Relaxed structures from a DFT study of an O vacancy near the interface of amorphous SiO2 on amorphous InGaZnO4

They can include metastable forms and reference structures, such as a clean host or a free molecule. Learned potentials proposed many of the starting structures, and made any amorphous part.

A reaction's end (Ga20H2In20O149Si35Zn20), relaxed in r2SCAN:
246
Lattice="11 0 0 0 11 0 0 0 26.3236" pbc="T T T"
Si 9.278 10.122 0.102
O 4.716 10.333 0.079
O 7.591 10.009 0.151
O 6.713 1.934 0.404
O 1.514 7.508 0.442
O 9.719 0.582 0.493
Zn 0.45 5.801 0.521
O 4.627 3.77 0.561
Ga 6.26 0.202 0.722
Zn 8.821 2.2 0.657
O 2.176 2.523 0.718
O 2.047 10.442 0.791
In 5.38 5.835 0.908
O 9.558 6.072 0.99
O 6.589 7.536 1.171
O 9.962 9.06 1.16
Ga 0.859 8.773 1.767
In 8.584 7.573 1.936
Zn 3.034 3.895 1.96
O 1.092 4.766 2.133
In 1.925 1.044 2.198
O 9.02 3.333 2.203
O 6.07 10.853 2.502
O 4.33 5.415 2.688
O 2.816 8.407 2.69
Zn 4.714 9.387 2.652
Ga 10.693 3.684 2.847
O 0.025 7.585 3.098
O 0.779 10.237 3.121
O 0.37 2.021 3.218
O 5.996 2.885 3.208
O 3.49 10.939 3.349
O 3.084 2.574 3.471
Zn 7.869 2.605 3.536
Zn 0.957 6.012 3.712
Zn 3.761 7.005 3.729
O 8.179 8.599 3.708
Ga 5.616 4.578 3.796
Zn 7.449 10.36 3.826
O 7.055 5.729 3.95
In 4.978 1.262 4.034
Ga 2.328 9.655 3.984
O 8.604 0.944 4.333
O 5.124 8.309 4.317
In 10.653 0.498 4.455
O 10.428 4.67 4.459
In 9.99 8.217 4.829
O 2.457 6.24 4.931
Zn 6.849 7.494 4.936
Ga 2.491 2.327 5.221
O 6.201 10.934 5.276
In 8.452 5.021 5.406
O 4.841 4.62 5.48
O 1.428 0.881 5.583
O 7.385 3.205 5.597
O 2.398 9.179 5.698
O 10.205 9.999 5.847
O 4.141 1.839 5.94
O 8.618 7.047 5.956
Zn 5.042 9.38 6.008
O 0.208 6.973 6.176
In 7.714 1.16 6.309
H 10.859 2.251 6.332
O 1.953 3.76 6.345
Zn 0.234 4.614 6.293
Ga 3.267 5.129 6.296
H 10.187 2.504 6.552
Ga 1.874 7.653 6.569
Ga 5.714 3.615 6.805
O 6.21 7.99 6.977
O 9.571 4.898 7.306
In 1.91 10.674 7.284
O 3.011 6.512 7.458
O 4.165 10.181 7.539
O 6.116 1.907 7.571
Ga 9.916 6.821 7.576
Ga 4.502 0.992 7.703
O 6.733 4.956 7.692
Zn 9.864 10.14 7.773
O 7.834 10.72 7.882
O 4.127 4.044 7.971
Ga 7.428 8.873 8.024
O 8.714 2.212 8.199
O 1.568 8.761 8.212
O 2.782 1.365 8.367
Zn 5.648 6.558 8.351
O 9.191 8.348 8.354
O 0.24 0.203 8.539
Ga 2.538 3.182 8.559
Ga 8.084 3.954 8.56
O 0.31 6.371 8.834
O 0.711 3.398 8.91
Zn 10.424 1.859 9.144
Ga 7.021 1.183 9.242
In 2.285 7.067 9.439
O 4.408 7.571 9.493
O 5.155 0.634 9.616
Ga 10.819 4.843 9.653
O 6.86 3.068 9.84
O 6.812 8.877 9.761
In 4.769 9.563 9.761
O 8.971 4.888 9.911
Zn 5.122 3.976 9.977
Zn 0.95 9.658 9.987
O 3.355 3.107 10.347
O 6.141 5.765 10.521
O 3.249 5.708 10.704
O 2.889 10.111 10.733
O 7.782 0.529 10.797
In 3.202 1.128 10.91
O 10.354 10.224 10.903
In 8.418 9.437 10.973
O 9.842 2.344 11.203
Ga 7.889 5.722 11.223
O 1.378 8.046 11.165
Ga 4.708 6.659 11.346
O 0.501 4.966 11.362
Zn 2.349 4.26 11.556
In 7.761 2.457 11.741
O 8.872 7.216 11.673
Ga 10.648 0.768 11.888
O 1.314 1.558 11.912
O 4.76 8.426 12.057
O 5.722 2.429 12.287
In 0.218 6.856 12.421
Zn 10.468 3.785 12.507
O 7.715 4.453 12.553
In 2.711 8.919 12.738
O 7.604 9.388 12.911
O 3.605 1.056 13.021
O 4.583 5.623 13.099
O 2.215 6.831 13.443
O 9.93 10.989 13.446
Si 5.114 1.467 13.489
O 2.439 4.132 13.494
Ga 5.764 9.112 13.531
O 5.927 0.062 13.61
O 10.218 5.443 13.634
Zn 8.507 7.773 13.588
O 10.398 8.322 13.709
Zn 7.9 0.107 13.793
O 1.361 10.118 13.78
In 1.923 2.018 13.947
In 6.016 4.131 13.854
Si 3.134 5.572 13.925
O 8.221 2.015 13.953
O 10.826 2.613 14.003
Si 10.835 9.811 14.171
O 6.601 7.639 14.41
O 4.082 9.169 14.514
O 5.125 2.464 14.736
Si 9.475 2.474 14.906
Si 9.756 5.379 15.177
O 8.641 6.565 15.412
O 9.106 3.939 15.502
O 6.38 5.176 15.53
O 3.431 5.623 15.514
Si 6.982 6.625 15.629
O 10.354 9.934 15.732
O 2.088 1.967 15.931
O 9.766 1.48 16.143
O 0.033 5.628 16.117
Si 4.056 9.651 16.077
O 5.374 10.57 16.255
O 7.889 10.757 16.429
O 2.738 10.47 16.504
Si 9.502 10.963 16.636
Si 3.579 5.08 17.032
Si 2.454 0.965 17.111
O 4.38 3.7 17.057
O 6.645 7.297 17.056
O 4.242 8.423 17.099
Si 6.503 0.159 17.223
O 6.301 1.755 17.392
O 2.075 4.91 17.64
Si 0.564 5.483 17.624
Si 4.946 2.49 17.933
Si 5.259 7.447 17.885
O 3.768 1.381 17.988
O 4.432 6.071 17.999
O 1.24 0.909 18.18
O 9.89 10.751 18.178
O 0.548 6.981 18.251
O 10.564 4.537 18.485
O 6.468 10.49 18.698
Si 10.901 0.701 19.028
O 10.057 2.061 19.268
O 5.744 8.04 19.324
O 5.334 3.057 19.41
O 2.58 8.082 19.578
Si 1.126 7.373 19.695
Si 10.324 3.567 19.755
Si 5.859 9.576 19.879
O 4.327 9.937 20.288
O 0.269 0.034 20.444
O 3.113 4.036 20.394
O 0.142 8.401 20.464
Si 4.688 3.843 20.649
O 1.296 6.023 20.557
O 0.646 3.499 20.672
O 9.1 4.107 20.692
Si 3.316 8.805 20.835
O 5.282 5.342 20.855
Si 1.76 4.572 21.068
O 6.707 9.767 21.233
Si 0.594 9.72 21.308
O 4.039 7.64 21.718
O 2.167 9.564 21.682
O 4.915 3.004 22.013
Si 5.017 6.395 22.055
Si 8.796 3.971 22.277
O 6.472 6.967 22.42
O 7.496 3.057 22.523
O 1.92 4.7 22.663
O 10.816 9.817 22.699
O 6.052 0.837 22.838
Si 6.733 10.371 22.756
O 8.889 8.053 22.86
Si 6.071 2.434 22.982
O 10.119 3.402 23.009
O 8.531 5.42 23.016
O 8.316 10.619 23.065
Si 7.843 6.891 23.23
O 4.372 5.554 23.312
Si 9.421 9.499 23.402
O 6.066 9.382 23.822
Si 2.914 5.064 23.867
O 5.739 2.879 24.508
Si 10.544 3.439 24.578
O 2.341 6.368 24.661
O 0.722 2.362 24.827
O 2.953 3.714 24.779
O 7.565 6.941 24.838
O 2.821 9.112 25.046
O 9.691 9.496 24.987
O 2.967 0.933 25.113
O 10.886 4.943 25.135
Si 2.236 2.385 25.422
O 9.125 3.179 25.356
In 8.695 5.284 25.647
In 6.162 8.479 25.627
Si 2.737 7.59 25.652
Si 3.123 10.49 25.888
Si 5.927 3.235 26.075
O 4.285 7.287 26.131
O 6.849 4.582 26.279

A reaction's end (Ga20H2In20O149Si35Zn20), relaxed in r2SCAN:
246
Lattice="11 0 0 0 11 0 0 0 26.3236" pbc="T T T"
Si 9.282 10.121 0.109
O 4.727 10.334 0.064
O 7.595 10.007 0.152
O 6.719 1.937 0.405
O 1.509 7.506 0.441
O 9.718 0.581 0.514
Zn 0.447 5.795 0.538
O 4.631 3.77 0.56
Ga 6.265 0.204 0.716
Zn 8.828 2.204 0.66
O 2.174 2.537 0.715
O 2.064 10.453 0.789
In 5.377 5.834 0.905
O 9.552 6.07 0.985
O 6.583 7.535 1.17
O 9.96 9.053 1.163
Ga 0.85 8.742 1.789
In 8.58 7.568 1.934
Zn 3.023 3.904 1.966
In 1.929 1.043 2.185
O 9.023 3.345 2.205
O 1.084 4.776 2.16
O 6.061 10.855 2.494
O 4.32 5.415 2.684
O 2.786 8.403 2.694
Zn 4.708 9.384 2.652
Ga 10.696 3.679 2.854
O 10.991 7.562 3.103
O 0.769 10.222 3.124
O 0.37 2.011 3.2
O 5.989 2.889 3.207
O 3.487 10.934 3.345
O 3.083 2.567 3.464
Zn 7.861 2.619 3.53
Zn 3.739 7.002 3.72
O 8.16 8.602 3.699
Ga 5.604 4.58 3.796
Zn 0.909 6 3.784
Zn 7.445 10.368 3.814
O 7.046 5.728 3.943
In 4.98 1.257 4.024
Ga 2.323 9.659 3.988
O 8.591 0.957 4.316
O 5.108 8.304 4.309
In 10.639 0.501 4.433
O 10.442 4.618 4.505
In 9.968 8.252 4.824
O 2.45 6.246 4.94
Zn 6.838 7.494 4.929
Ga 2.497 2.307 5.211
O 6.199 10.927 5.269
In 8.454 5.026 5.393
O 4.826 4.613 5.479
O 1.409 0.88 5.582
O 7.382 3.211 5.598
O 2.421 9.194 5.705
O 10.146 10.04 5.841
O 4.138 1.813 5.933
O 8.612 7.045 5.943
Zn 5.03 9.378 6.003
O 0.197 7.07 6.154
In 7.707 1.155 6.299
H 10.845 2.202 6.349
O 1.964 3.735 6.34
Ga 3.251 5.13 6.293
Zn 0.179 4.393 6.376
H 10.175 2.435 6.609
Ga 1.879 7.663 6.567
Ga 5.716 3.622 6.804
O 6.208 7.993 6.97
O 9.561 4.901 7.306
In 1.909 10.681 7.288
O 3.009 6.513 7.458
Ga 9.933 6.83 7.545
O 4.174 10.179 7.549
O 6.114 1.911 7.566
Ga 4.504 0.991 7.702
O 6.727 4.961 7.697
Zn 9.86 10.148 7.777
O 7.823 10.728 7.885
O 4.126 4.042 7.974
Ga 7.428 8.874 8.018
O 8.719 2.22 8.193
O 1.58 8.772 8.22
Zn 5.643 6.563 8.342
O 9.192 8.349 8.336
O 2.783 1.363 8.366
O 0.236 0.21 8.543
Ga 2.539 3.179 8.561
Ga 8.078 3.956 8.562
O 0.315 6.374 8.815
O 0.698 3.412 8.864
Ga 7.019 1.181 9.238
Zn 10.413 1.856 9.17
In 2.288 7.068 9.437
O 4.412 7.569 9.493
O 5.155 0.638 9.619
Ga 10.818 4.854 9.645
O 6.858 3.065 9.839
O 6.814 8.876 9.757
In 4.77 9.563 9.753
O 8.972 4.882 9.914
Zn 5.119 3.981 9.97
Zn 0.953 9.658 9.989
O 3.348 3.106 10.347
O 6.144 5.761 10.527
O 3.253 5.707 10.702
O 2.894 10.109 10.738
O 7.786 0.53 10.793
In 3.211 1.126 10.915
O 10.357 10.221 10.907
In 8.419 9.437 10.97
O 9.848 2.337 11.2
Ga 7.892 5.721 11.224
O 1.381 8.043 11.163
Ga 4.712 6.658 11.345
O 0.503 4.963 11.352
Zn 2.353 4.264 11.559
In 7.762 2.453 11.739
O 8.877 7.213 11.673
Ga 10.655 0.763 11.896
O 1.319 1.555 11.912
O 4.763 8.423 12.059
O 5.723 2.427 12.287
In 0.221 6.855 12.42
Zn 10.469 3.785 12.501
O 7.723 4.448 12.554
In 2.715 8.918 12.737
O 7.607 9.388 12.909
O 3.608 1.056 13.027
O 4.585 5.621 13.1
O 2.218 6.83 13.442
Si 5.118 1.466 13.492
O 2.439 4.132 13.496
Ga 5.767 9.11 13.531
O 9.933 10.985 13.45
O 5.93 0.06 13.609
O 10.226 5.439 13.632
Zn 8.509 7.773 13.587
O 10.402 8.318 13.713
Zn 7.903 0.104 13.797
O 1.364 10.114 13.78
In 1.925 2.02 13.948
O 8.224 2.012 13.95
In 6.02 4.13 13.853
Si 3.137 5.572 13.927
O 10.828 2.61 13.996
Si 10.839 9.807 14.175
O 6.606 7.639 14.41
O 4.086 9.169 14.514
O 5.133 2.463 14.738
Si 9.479 2.472 14.902
Si 9.761 5.378 15.175
O 8.645 6.563 15.409
O 9.111 3.937 15.498
O 6.385 5.175 15.528
O 3.433 5.625 15.515
Si 6.987 6.624 15.628
O 10.36 9.931 15.736
O 2.089 1.967 15.933
O 9.773 1.48 16.14
O 0.037 5.627 16.117
Si 4.06 9.652 16.077
O 5.378 10.572 16.254
O 7.893 10.759 16.425
O 2.743 10.47 16.505
Si 9.506 10.964 16.635
Si 3.582 5.081 17.034
Si 2.457 0.965 17.112
O 4.383 3.701 17.057
O 6.651 7.295 17.056
O 4.25 8.425 17.098
Si 6.508 0.161 17.221
O 6.305 1.757 17.392
O 2.079 4.912 17.641
Si 0.568 5.486 17.624
Si 4.95 2.491 17.933
Si 5.266 7.448 17.885
O 3.772 1.383 17.988
O 4.436 6.072 17.999
O 1.243 0.908 18.182
O 0.554 6.985 18.248
O 9.891 10.756 18.179
O 10.567 4.543 18.485
O 6.476 10.49 18.694
Si 10.903 0.704 19.03
O 10.061 2.066 19.268
O 5.751 8.042 19.323
O 5.339 3.058 19.41
O 2.586 8.088 19.574
Si 1.133 7.377 19.691
Si 10.327 3.572 19.756
Si 5.868 9.578 19.877
O 4.335 9.94 20.285
O 0.269 0.037 20.445
O 3.118 4.035 20.392
O 0.149 8.404 20.463
Si 4.694 3.845 20.648
O 1.304 6.026 20.551
O 0.651 3.504 20.671
O 9.104 4.113 20.695
Si 3.322 8.81 20.832
O 5.285 5.345 20.853
Si 1.766 4.575 21.064
O 6.716 9.769 21.23
Si 0.6 9.723 21.308
O 4.045 7.645 21.714
O 2.173 9.57 21.678
O 4.921 3.007 22.013
Si 5.022 6.4 22.052
Si 8.802 3.976 22.279
O 6.48 6.969 22.413
O 7.502 3.062 22.525
O 1.927 4.706 22.659
O 10.824 9.817 22.701
O 6.06 0.839 22.834
Si 6.742 10.373 22.753
O 8.896 8.056 22.867
Si 6.077 2.436 22.982
O 10.126 3.408 23.011
O 8.537 5.425 23.022
O 8.324 10.623 23.064
Si 7.846 6.897 23.232
O 4.378 5.562 23.311
Si 9.429 9.504 23.405
O 6.076 9.382 23.818
Si 2.918 5.073 23.864
O 5.742 2.876 24.508
Si 10.551 3.439 24.579
O 2.343 6.379 24.653
O 0.73 2.363 24.821
O 2.957 3.725 24.777
O 7.563 6.944 24.838
O 2.82 9.118 25.046
O 9.7 9.508 24.991
O 2.979 0.945 25.111
O 10.893 4.941 25.143
Si 2.243 2.394 25.42
O 9.132 3.176 25.356
In 8.697 5.283 25.64
In 6.159 8.482 25.627
Si 2.732 7.596 25.652
Si 3.131 10.498 25.882
Si 5.931 3.236 26.074
O 4.28 7.291 26.134
O 6.851 4.584 26.274

A reaction's end (Ga20H2In20O149Si35Zn20), relaxed in r2SCAN:
246
Lattice="11 0 0 0 11 0 0 0 26.3236" pbc="T T T"
O 4.75 10.31 -0.003
Si 9.303 10.089 0.101
O 7.611 9.985 0.189
O 9.77 0.561 0.404
O 6.718 1.908 0.426
O 1.537 7.489 0.518
Zn 8.865 2.159 0.636
O 4.63 3.761 0.576
Zn 0.452 5.782 0.565
Ga 6.252 0.173 0.708
O 2.156 2.524 0.739
O 2.12 10.457 0.833
In 5.385 5.808 0.916
O 9.553 6.053 0.957
O 6.631 7.472 1.135
O 9.983 9.05 1.179
In 8.617 7.559 1.891
Ga 0.897 8.726 1.895
Zn 3.01 3.891 1.999
O 9.043 3.347 2.141
In 1.878 1.039 2.216
O 1.073 4.754 2.189
O 5.947 10.785 2.458
O 4.321 5.431 2.694
Zn 4.546 9.403 2.715
O 2.694 8.485 2.844
Ga 10.682 3.655 2.868
O 5.944 2.87 3.144
O 10.962 7.482 3.084
O 0.694 10.248 3.136
O 0.374 2.018 3.307
Zn 7.823 2.556 3.386
O 3.458 10.964 3.38
O 3.076 2.563 3.482
Zn 3.683 7.027 3.74
O 8.136 8.511 3.662
Zn 7.396 10.263 3.685
O 8.514 0.816 3.837
Ga 5.59 4.545 3.798
O 7.052 5.654 3.929
Zn 0.857 5.936 3.876
In 4.998 1.238 4.016
Ga 2.194 9.87 4.173
O 5.131 8.257 4.292
In 10.507 0.551 4.524
O 10.405 4.571 4.516
In 9.944 8.147 4.787
O 2.45 6.181 4.932
Zn 6.837 7.417 4.904
Ga 2.522 2.215 5.232
O 6.227 10.874 5.219
O 1.606 0.602 5.413
In 8.422 4.943 5.434
O 7.346 3.145 5.491
O 4.845 4.597 5.483
O 2.586 9.065 5.729
O 10.296 9.876 5.751
O 4.208 1.798 5.931
O 8.598 6.961 5.89
Zn 5.035 9.316 5.995
H 9.509 1.16 6.122
O 0.209 7.047 6.126
In 7.74 1.089 6.193
O 2.027 3.654 6.334
Zn 0.037 3.876 6.346
Ga 3.243 5.068 6.269
H 10.929 2.289 6.559
Ga 1.89 7.584 6.566
Ga 5.732 3.564 6.786
O 6.228 7.956 6.977
O 9.568 4.835 7.302
In 2.035 10.577 7.285
O 6.201 1.868 7.529
O 3.019 6.432 7.458
Ga 9.993 6.723 7.526
O 4.24 10.164 7.548
O 6.763 4.928 7.636
Ga 4.585 0.972 7.739
Zn 9.883 10.06 7.656
O 7.865 10.665 7.87
O 4.191 3.99 7.986
Ga 7.458 8.834 8.026
Zn 10.606 1.908 8.243
O 9.22 8.267 8.246
O 1.613 8.699 8.222
O 2.827 1.34 8.324
O 8.703 2.226 8.328
O 0.301 0.118 8.364
Zn 5.665 6.534 8.365
Ga 2.585 3.158 8.535
Ga 8.084 3.964 8.601
O 0.33 6.31 8.835
O 0.779 3.402 8.925
Ga 7.155 1.2 9.214
In 2.292 7.026 9.435
O 4.408 7.584 9.484
O 5.23 0.626 9.602
Ga 10.821 4.793 9.693
O 6.832 3.095 9.843
O 6.856 8.841 9.77
In 4.821 9.566 9.794
O 8.97 4.949 9.909
Zn 5.104 3.966 9.982
Zn 0.953 9.641 9.957
O 3.348 3.087 10.34
O 6.151 5.807 10.47
O 3.282 5.676 10.685
O 2.901 10.12 10.706
O 7.803 0.56 10.836
O 10.354 10.291 10.786
In 3.166 1.129 10.92
In 8.437 9.48 10.978
O 1.39 8.053 11.15
Ga 7.886 5.771 11.22
Ga 4.714 6.668 11.335
O 9.762 2.507 11.381
O 0.509 4.99 11.389
Zn 2.34 4.244 11.549
Ga 10.572 0.882 11.732
O 8.882 7.258 11.672
In 7.722 2.53 11.754
O 1.28 1.593 11.883
O 4.763 8.449 12.043
O 5.692 2.473 12.291
In 0.205 6.885 12.41
Zn 10.468 3.841 12.6
O 7.646 4.54 12.568
In 2.705 8.935 12.735
O 7.601 9.42 12.903
O 3.584 1.084 13.021
O 4.571 5.656 13.092
O 9.931 0.047 13.329
O 2.203 6.851 13.436
Si 5.093 1.5 13.488
O 2.434 4.14 13.485
Ga 5.762 9.151 13.527
O 5.915 0.096 13.586
Zn 8.511 7.813 13.596
Zn 7.906 0.172 13.705
O 10.196 5.506 13.659
O 10.4 8.389 13.659
O 1.368 10.175 13.75
In 1.867 1.997 13.939
In 5.993 4.168 13.885
Si 3.118 5.583 13.913
O 8.194 2.058 14.001
O 10.83 2.674 14.113
Si 10.824 9.893 14.096
O 6.597 7.683 14.409
O 4.074 9.193 14.502
O 5.115 2.486 14.743
Si 9.445 2.521 14.953
Si 9.733 5.425 15.203
O 8.631 6.626 15.431
O 9.059 3.996 15.523
O 6.362 5.231 15.547
O 3.419 5.625 15.503
Si 6.97 6.678 15.637
O 10.331 10.025 15.653
O 2.104 1.98 15.922
O 0.016 5.649 16.141
Si 4.043 9.668 16.069
O 9.711 1.534 16.202
O 5.367 10.579 16.252
O 2.726 10.484 16.498
O 7.879 10.747 16.462
Si 9.485 10.992 16.628
Si 3.574 5.087 17.024
Si 2.454 0.981 17.105
O 4.387 3.715 17.065
O 6.628 7.35 17.062
O 4.215 8.438 17.091
Si 6.492 0.165 17.229
O 6.3 1.763 17.394
O 2.073 4.908 17.636
Si 0.561 5.478 17.639
Si 4.946 2.497 17.935
Si 5.235 7.471 17.884
O 3.77 1.389 17.985
O 4.418 6.088 17.989
O 1.248 0.934 18.185
O 9.922 10.734 18.154
O 0.548 6.97 18.279
O 10.569 4.521 18.498
O 6.433 10.506 18.71
Si 10.91 0.688 19.022
O 10.056 2.04 19.286
O 5.707 8.054 19.331
O 5.33 3.051 19.42
O 2.577 8.088 19.6
Si 1.133 7.36 19.719
Si 10.32 3.549 19.765
Si 5.84 9.586 19.89
O 4.316 9.949 20.327
O 0.275 0.007 20.434
O 3.098 3.979 20.43
O 0.142 8.373 20.498
O 1.325 6.007 20.571
O 0.631 3.493 20.698
Si 4.68 3.821 20.665
O 9.089 4.086 20.7
O 5.24 5.334 20.862
Si 3.309 8.807 20.862
Si 1.757 4.553 21.094
O 6.705 9.765 21.238
Si 0.588 9.706 21.321
O 4.032 7.641 21.743
O 2.157 9.557 21.713
O 4.935 2.992 22.031
Si 5 6.387 22.065
Si 8.802 3.947 22.285
O 6.47 6.938 22.405
O 7.513 3.021 22.549
O 1.914 4.701 22.69
O 10.803 9.815 22.709
O 8.884 8.027 22.844
Si 6.731 10.349 22.767
O 6.048 0.813 22.873
Si 6.08 2.412 23.004
O 10.137 3.399 23.012
O 8.527 5.395 23.03
O 8.31 10.595 23.09
Si 7.835 6.87 23.221
O 4.365 5.556 23.336
Si 9.413 9.466 23.407
O 6.075 9.337 23.82
Si 2.908 5.062 23.895
O 5.747 2.861 24.53
Si 10.554 3.425 24.582
O 2.344 6.357 24.712
O 0.727 2.346 24.833
O 2.953 3.71 24.804
O 7.554 6.917 24.828
O 9.67 9.414 24.994
O 2.974 0.936 25.126
O 2.797 9.098 25.078
O 10.897 4.919 25.163
O 9.122 3.16 25.339
Si 2.234 2.38 25.442
In 8.691 5.258 25.624
In 6.171 8.46 25.634
Si 2.732 7.585 25.701
Si 3.139 10.488 25.891
Si 5.934 3.213 26.098
O 4.284 7.292 26.185
O 6.859 4.557 26.305

A reaction's end (Ga20H2In20O149Si35Zn20), relaxed in HSE06:
246
Lattice="11 0 0 0 11 0 0 0 26.3236" pbc="T T T"
O 4.727 10.359 0.022
O 7.587 10.004 0.149
Si 9.272 10.118 0.086
O 6.704 1.942 0.404
O 9.704 0.579 0.463
O 4.631 3.787 0.546
Zn 0.433 5.812 0.538
O 1.515 7.519 0.452
Zn 8.826 2.206 0.63
Ga 6.253 0.205 0.7
O 2.183 2.535 0.704
O 2.089 10.474 0.79
In 5.371 5.835 0.897
O 9.537 6.091 0.981
O 6.608 7.508 1.122
O 9.957 9.064 1.148
Ga 0.845 8.742 1.801
In 8.577 7.594 1.913
Zn 3.016 3.904 1.967
In 1.935 1.048 2.176
O 9.033 3.326 2.194
O 1.066 4.777 2.159
O 6.043 10.856 2.477
O 4.332 5.42 2.679
O 2.775 8.418 2.711
Zn 4.686 9.405 2.68
Ga 10.696 3.667 2.851
O 10.983 7.573 3.109
O 0.765 10.229 3.113
O 0.369 1.998 3.179
O 5.974 2.887 3.232
O 3.469 10.947 3.365
O 3.068 2.567 3.463
Zn 7.852 2.626 3.515
Zn 3.725 7.004 3.721
O 8.154 8.608 3.676
Ga 5.59 4.579 3.813
Zn 0.882 5.997 3.796
Zn 7.441 10.384 3.799
In 4.968 1.26 4.029
O 7.033 5.712 3.958
Ga 2.303 9.671 3.999
O 8.588 0.973 4.319
O 5.1 8.304 4.314
In 10.63 0.504 4.415
O 10.438 4.594 4.509
In 9.949 8.258 4.816
O 2.437 6.248 4.938
Zn 6.836 7.49 4.909
Ga 2.483 2.299 5.208
O 6.195 10.942 5.255
In 8.463 5.029 5.38
O 4.804 4.61 5.493
O 1.375 0.891 5.588
O 7.379 3.236 5.612
O 2.39 9.21 5.715
O 10.127 10.046 5.807
O 4.114 1.789 5.921
O 8.611 7.038 5.918
Zn 5.048 9.387 6.005
O 0.186 7.114 6.152
In 7.684 1.178 6.285
O 1.957 3.731 6.325
Ga 3.221 5.134 6.288
H 10.846 2.185 6.378
Zn 0.15 4.321 6.394
H 10.177 2.42 6.646
Ga 1.865 7.68 6.583
Ga 5.713 3.646 6.816
O 6.219 8.01 6.98
O 9.552 4.916 7.303
In 1.895 10.692 7.291
O 2.981 6.511 7.459
Ga 9.935 6.836 7.532
O 4.171 10.188 7.545
O 6.098 1.926 7.555
Ga 4.491 1.001 7.691
O 6.709 4.965 7.731
Zn 9.852 10.159 7.74
O 7.814 10.752 7.865
O 4.109 4.031 7.987
Ga 7.432 8.902 8.018
O 8.717 2.236 8.185
O 1.596 8.785 8.238
O 9.187 8.358 8.307
O 2.772 1.361 8.352
Zn 5.656 6.594 8.354
O 0.224 0.206 8.539
Ga 2.534 3.167 8.578
Ga 8.073 3.96 8.563
O 0.31 6.386 8.816
O 0.694 3.425 8.862
Ga 7.005 1.185 9.226
Zn 10.403 1.855 9.175
In 2.288 7.069 9.44
O 4.405 7.586 9.503
O 5.148 0.642 9.603
Ga 10.816 4.869 9.646
O 6.806 8.911 9.749
In 4.751 9.579 9.71
O 6.855 3.061 9.836
Zn 5.112 3.982 9.946
O 8.974 4.875 9.915
Zn 0.946 9.648 10.005
O 3.334 3.086 10.358
O 6.142 5.772 10.531
O 3.261 5.71 10.692
O 7.788 0.542 10.772
O 2.914 10.114 10.755
O 10.343 10.22 10.915
In 3.217 1.121 10.954
In 8.4 9.458 10.974
O 9.856 2.32 11.215
Ga 7.89 5.718 11.219
O 1.39 8.031 11.178
Ga 4.712 6.66 11.347
O 0.5 4.968 11.354
Zn 2.358 4.278 11.559
In 7.767 2.449 11.725
O 8.858 7.212 11.671
Ga 10.659 0.75 11.917
O 1.327 1.522 11.947
O 4.755 8.399 12.094
O 5.747 2.413 12.292
In 0.236 6.848 12.44
Zn 10.469 3.78 12.505
O 7.721 4.436 12.537
In 2.726 8.896 12.749
O 7.6 9.396 12.902
O 3.624 1.09 13.048
O 4.589 5.602 13.1
O 2.23 6.815 13.446
Si 5.142 1.473 13.504
O 2.447 4.129 13.496
Ga 5.77 9.107 13.542
O 9.95 10.965 13.467
O 5.933 0.059 13.629
O 10.232 5.435 13.639
Zn 8.508 7.775 13.577
O 10.398 8.301 13.718
Zn 7.908 0.1 13.817
In 6.04 4.135 13.847
O 1.371 10.06 13.795
O 8.255 2.004 13.936
Si 3.15 5.561 13.931
In 1.938 2.038 13.962
O 10.845 2.61 14.003
Si 10.846 9.782 14.188
O 6.638 7.66 14.439
O 4.101 9.173 14.53
O 5.178 2.477 14.738
Si 9.496 2.46 14.9
Si 9.771 5.365 15.182
O 8.662 6.548 15.422
O 9.126 3.922 15.499
O 6.398 5.187 15.51
O 3.441 5.612 15.517
Si 7.011 6.624 15.639
O 10.354 9.911 15.743
O 2.101 1.932 15.935
O 9.786 1.463 16.131
O 0.046 5.613 16.122
Si 4.08 9.647 16.09
O 5.388 10.576 16.274
O 7.9 10.767 16.443
O 2.761 10.451 16.53
Si 9.514 10.954 16.64
Si 3.591 5.081 17.037
Si 2.469 0.947 17.123
O 4.384 3.698 17.067
O 6.678 7.272 17.075
O 4.283 8.415 17.097
Si 6.515 0.165 17.24
O 6.307 1.757 17.415
O 2.089 4.924 17.643
Si 0.575 5.483 17.628
Si 4.948 2.49 17.945
Si 5.289 7.438 17.89
O 3.776 1.381 17.996
O 4.45 6.07 17.995
O 1.259 0.887 18.192
O 9.905 10.749 18.18
O 0.546 6.98 18.251
O 10.582 4.533 18.487
O 6.485 10.489 18.707
Si 10.916 0.692 19.032
O 10.085 2.057 19.262
O 5.766 8.04 19.324
O 5.326 3.058 19.42
O 2.576 8.09 19.569
Si 1.129 7.373 19.691
Si 10.334 3.562 19.752
Si 5.87 9.574 19.879
O 4.335 9.929 20.276
O 0.269 0.026 20.449
O 3.11 4.021 20.428
O 1.31 6.022 20.542
O 0.15 8.396 20.468
O 0.644 3.509 20.683
Si 4.687 3.836 20.663
O 9.097 4.086 20.674
Si 3.318 8.805 20.823
O 5.274 5.336 20.858
Si 1.758 4.579 21.077
O 6.708 9.775 21.232
Si 0.602 9.713 21.309
O 4.039 7.64 21.7
O 2.175 9.566 21.673
O 4.931 2.996 22.018
Si 5.01 6.398 22.047
Si 8.798 3.97 22.259
O 6.464 6.967 22.411
O 7.508 3.052 22.52
O 1.903 4.735 22.668
O 10.83 9.801 22.703
O 8.886 8.053 22.839
Si 6.751 10.373 22.752
O 6.071 0.836 22.851
Si 6.087 2.431 22.985
O 10.12 3.419 23.003
O 8.53 5.427 22.964
O 8.335 10.619 23.043
Si 7.845 6.888 23.201
O 4.357 5.569 23.303
Si 9.425 9.491 23.389
O 6.099 9.379 23.818
Si 2.904 5.084 23.867
O 5.755 2.883 24.506
Si 10.539 3.468 24.569
O 2.347 6.382 24.675
O 0.714 2.394 24.829
O 2.947 3.728 24.766
O 7.574 6.927 24.807
O 2.813 9.124 25.048
O 9.674 9.482 24.975
O 2.951 0.951 25.087
O 10.868 4.968 25.134
O 9.122 3.208 25.345
Si 2.231 2.401 25.41
In 8.687 5.298 25.648
In 6.176 8.471 25.609
Si 2.735 7.609 25.661
Si 3.131 10.513 25.867
Si 5.93 3.245 26.07
O 4.282 7.304 26.14
O 6.847 4.59 26.277
